Relaxed structures: Fm-3m PrH2(111) on Fm-3m CaS(100)

6 cells of PrH2(111) on 5 of CaS(100), with [10-1] along [011]; the film is strained by +2.6% and −1.3% in the plane and −0.1% along its normal. The learned potential PET-MAD placed the film on the substrate, for up to three pairs of terminations. DFT then relaxed up to 6 Å on each side of the interface, with the rest of the substrate held and the rest of the film rigid, and the same atoms of each slab alone.

The interface (35 Ca, 48 H, 24 Pr and 35 S atoms), relaxed in r2SCAN+rVV10:
142
Lattice="4.0193 0 0 0 20.0965 0 0 0 44.8" pbc="T T F"
S 2.013 2.008 6.945
S 2.013 6.027 6.945
S 2.013 10.046 6.945
S 2.013 14.066 6.945
S 2.013 18.085 6.945
Ca 0.003 4.017 7.027
Ca 0.003 8.036 7.027
Ca 0.003 12.055 7.027
Ca 0.003 16.074 7.027
Ca 0.003 20.094 7.027
S 0.001 -0.001 9.82
Ca 2.012 2.009 9.785
S 0.001 4.019 9.82
Ca 2.012 6.028 9.785
S 0.001 8.038 9.82
Ca 2.012 10.048 9.785
S 0.001 12.057 9.82
Ca 2.012 14.067 9.785
S 0.001 16.076 9.82
Ca 2.012 18.086 9.785
Ca 0 0 12.643
S 2.01 2.01 12.643
Ca 0 4.019 12.643
S 2.01 6.029 12.643
Ca 0 8.039 12.643
S 2.01 10.048 12.643
Ca 0 12.058 12.643
S 2.01 14.068 12.643
Ca 0 16.077 12.643
S 2.01 18.087 12.643
S 0 0 15.485
Ca 2.01 2.01 15.485
S 0 4.019 15.485
Ca 2.01 6.029 15.485
S 0 8.039 15.485
Ca 2.01 10.048 15.485
S 0 12.058 15.485
Ca 2.01 14.068 15.485
S 0 16.077 15.485
Ca 2.01 18.087 15.485
Ca 0 0 18.327
S 2.01 2.01 18.327
Ca 0 4.019 18.327
S 2.01 6.029 18.327
Ca 0 8.039 18.327
S 2.01 10.048 18.327
Ca 0 12.058 18.327
S 2.01 14.068 18.327
Ca 0 16.077 18.327
S 2.01 18.087 18.327
Ca 2.012 6.036 21.146
S 0.001 12.056 21.14
S 0 16.067 21.11
Ca 2.01 18.063 21.143
S 0.001 0.011 21.167
Ca 2.011 2.006 21.233
S 0.003 7.999 21.242
Ca 2.011 10.065 21.163
Ca 2.01 14.079 21.161
S 0.002 4.072 21.284
Ca 4.018 12.106 23.918
Ca 0.001 16.074 23.902
S 2.01 18.001 23.939
Ca 4.014 19.952 23.944
S 2.015 10.132 23.959
S 2.006 14.111 24.043
S 2.013 1.966 24.108
Ca 0.009 3.919 24.145
Ca 0.006 8.241 24.059
S 2.023 6.058 24.864
H 0.021 9.101 26.227
H 0.027 16.193 26.217
H 0.022 2.978 26.333
H 2.059 19.74 26.49
H 2.054 12.684 26.626
Pr 2.041 17.443 27.034
Pr 2.037 10.435 27.059
Pr 0.043 13.85 27.124
Pr 2.034 3.863 27.222
Pr 0.044 0.624 27.349
Pr 0.025 7.01 27.281
H 2.049 15.066 27.824
H 2.035 8.2 27.862
H 0.031 11.553 27.85
H 0.034 18.422 27.885
H 2.052 1.693 28.014
H 0.024 4.777 27.981
H 2.034 5.993 28.127
H 0.036 13.857 29.45
H 2.042 10.498 29.475
H 2.045 17.235 29.457
H 0.036 0.48 29.603
H 2.042 3.808 29.559
H 0.03 7.132 29.565
Pr 0.033 11.574 30.3
Pr 2.045 14.977 30.283
Pr 0.035 18.297 30.322
Pr 2.045 1.558 30.395
Pr 0.033 4.857 30.418
Pr 2.041 8.27 30.357
H 2.043 5.984 31.144
H 0.032 9.335 31.142
H 2.043 12.693 31.118
H 0.035 16.028 31.12
H 0.035 2.622 31.168
H 2.045 19.373 31.161
H 2.045 1.533 32.691
H 0.035 4.882 32.691
H 2.045 8.231 32.691
H 0.035 11.581 32.691
H 2.045 14.93 32.691
H 0.035 18.279 32.691
Pr 0.033 2.615 33.54
Pr 2.042 5.965 33.54
Pr 0.033 9.314 33.54
Pr 2.042 12.663 33.54
Pr 0.033 16.013 33.54
Pr 2.042 19.362 33.54
H 0.035 0.356 34.406
H 2.044 3.705 34.406
H 0.035 7.054 34.406
H 2.044 10.404 34.406
H 0.035 13.753 34.406
H 2.044 17.103 34.406
H 0.033 2.603 35.992
H 2.043 5.952 35.992
H 0.033 9.302 35.992
H 2.043 12.651 35.992
H 0.033 16 35.992
H 2.043 19.35 35.992
Pr 0.035 0.342 36.751
Pr 2.045 3.692 36.751
Pr 0.035 7.041 36.751
Pr 2.045 10.391 36.751
Pr 0.035 13.74 36.751
Pr 2.045 17.089 36.751
H 2.044 1.433 37.672
H 0.034 4.782 37.672
H 2.044 8.131 37.672
H 0.034 11.481 37.672
H 2.044 14.83 37.672
H 0.034 18.18 37.672

The strained slab of Fm-3m PrH2(111) alone (48 H and 24 Pr atoms), relaxed in r2SCAN+rVV10:
72
Lattice="4.0193 0 0 0 20.0965 0 0 0 25.6" pbc="T T F"
H 0.039 2.748 7.183
H 2.049 6.098 7.183
H 0.039 9.447 7.183
H 2.049 12.797 7.183
H 0.039 16.146 7.183
H 2.049 19.495 7.183
Pr 0.039 0.493 8.117
Pr 2.049 3.842 8.117
Pr 0.039 7.191 8.117
Pr 2.049 10.541 8.117
Pr 0.039 13.89 8.117
Pr 2.049 17.24 8.117
H 2.049 1.58 8.801
H 0.039 4.929 8.801
H 2.049 8.279 8.801
H 0.039 11.628 8.801
H 2.049 14.978 8.801
H 0.039 18.327 8.801
H 0.041 0.478 10.416
H 2.051 3.827 10.416
H 0.041 7.176 10.416
H 2.051 10.526 10.416
H 0.041 13.875 10.416
H 2.051 17.225 10.416
Pr 2.052 1.566 11.226
Pr 0.042 4.915 11.226
Pr 2.052 8.265 11.226
Pr 0.042 11.614 11.226
Pr 2.052 14.964 11.226
Pr 0.042 18.313 11.226
H 0.042 2.647 12.048
H 2.052 5.996 12.048
H 0.042 9.346 12.048
H 2.052 12.695 12.048
H 0.042 16.045 12.048
H 2.052 19.394 12.048
H 2.056 1.557 13.595
H 0.046 4.906 13.595
H 2.056 8.255 13.595
H 0.046 11.605 13.595
H 2.056 14.954 13.595
H 0.046 18.303 13.595
Pr 0.044 2.639 14.443
Pr 2.053 5.989 14.443
Pr 0.044 9.338 14.443
Pr 2.053 12.687 14.443
Pr 0.044 16.037 14.443
Pr 2.053 19.386 14.443
H 0.046 0.38 15.31
H 2.055 3.729 15.31
H 0.046 7.078 15.31
H 2.055 10.428 15.31
H 0.046 13.777 15.31
H 2.055 17.127 15.31
H 0.044 2.627 16.895
H 2.054 5.976 16.895
H 0.044 9.326 16.895
H 2.054 12.675 16.895
H 0.044 16.024 16.895
H 2.054 19.374 16.895
Pr 0.046 0.366 17.654
Pr 2.056 3.716 17.654
Pr 0.046 7.065 17.654
Pr 2.056 10.415 17.654
Pr 0.046 13.764 17.654
Pr 2.056 17.113 17.654
H 2.055 1.457 18.576
H 0.045 4.806 18.576
H 2.055 8.155 18.576
H 0.045 11.505 18.576
H 2.055 14.854 18.576
H 0.045 18.204 18.576
